Relaxed structures from a DFT study of the aqueous cleavage of the Si-C bond of Si(OH)3-CH=CH2 (a cluster model of a low-k film, as made or after a plasma) by acid hydrolysis with H3O⁺; 3 further explicit waters

They can include metastable forms and fragments. Learned potentials proposed many of the starting structures.

The reactants' complex (2 C, 15 H, 7 O and 1 Si atoms, charge +1, singlet), relaxed in B3LYP-D4 in a continuum of water:
25
pbc="F F F"
C 1.966 3.132 -1.726
C 0.771 2.524 -1.812
Si 0.275 1.081 -0.783
O 1.386 0.77 0.406
O -1.218 1.348 -0.194
O 0.203 -0.324 -1.657
O -2.235 -0.016 1.968
O -1.004 -2.279 1.461
O 1.452 -1.645 1.703
O -1.424 -2.432 -1.042
H 2.734 2.803 -1.017
H 2.229 3.987 -2.36
H 0.045 2.903 -2.544
H 1.652 1.488 1.002
H -1.579 0.84 0.57
H 0.996 -0.615 -2.134
H -3.205 -0.078 1.966
H -1.503 -1.442 1.725
H -2.005 0.403 2.815
H -1.086 -3.242 -1.456
H 0.004 -2.064 1.563
H 1.518 -0.783 1.223
H 2.052 -2.25 1.239
H -0.843 -1.701 -1.366
H -1.182 -2.406 0.449

The products' complex (2 C, 15 H, 7 O and 1 Si atoms, charge +1, singlet), relaxed in B3LYP-D4 in a continuum of water:
25
pbc="F F F"
C 1.61 -1.816 0.826
C 1.728 -1.299 -0.402
Si 0.388 1.974 1.138
O 0.239 3.304 2.065
O 1.838 1.387 1.586
O 0.265 2.282 -0.468
O -2.044 -0.559 -0.507
O -1.287 -3.012 -0.494
O -0.837 0.893 1.352
O -0.999 0.754 -2.403
H 0.686 -1.716 1.404
H 2.433 -2.36 1.302
H 2.653 -1.398 -0.981
H -0.537 3.875 1.96
H 2.096 0.518 1.231
H 0.884 2.912 -0.869
H -1.68 -0.082 -1.353
H -1.726 -1.535 -0.509
H 0.905 -0.758 -0.879
H -1.534 -3.479 -1.309
H -0.315 -3.047 -0.465
H -1.607 -0.077 0.257
H -1.014 0.561 2.246
H -1.626 1.292 -2.912
H -0.52 1.385 -1.816

An intermediate (2 C, 15 H, 7 O and 1 Si atoms, charge +1, singlet), relaxed in B3LYP-D4 in a continuum of water:
25
pbc="F F F"
C -1.379 0.826 1.404
C -2.022 0.821 0.212
Si -0.303 -0.916 0.125
O 0.049 -1.685 1.478
O 0.832 -0.049 -0.595
O -1.234 -1.784 -0.821
O 2.622 1.022 0.909
O 0.085 1.04 -3.112
O 1.838 -0.567 3.067
O -1.811 -0.922 -3.171
H -0.467 1.414 1.559
H -1.793 0.303 2.27
H -1.644 1.392 -0.643
H 0.715 -1.302 2.125
H 1.554 0.422 -0.041
H -1.479 -1.478 -1.769
H 2.468 1.965 1.077
H -1.622 -1.574 -3.863
H 2.455 0.571 1.768
H -2.965 0.284 0.083
H 0.792 0.965 -3.771
H 0.489 0.747 -2.269
H 1.451 -0.122 3.839
H 2.507 -1.172 3.429
H -1.137 -0.202 -3.292
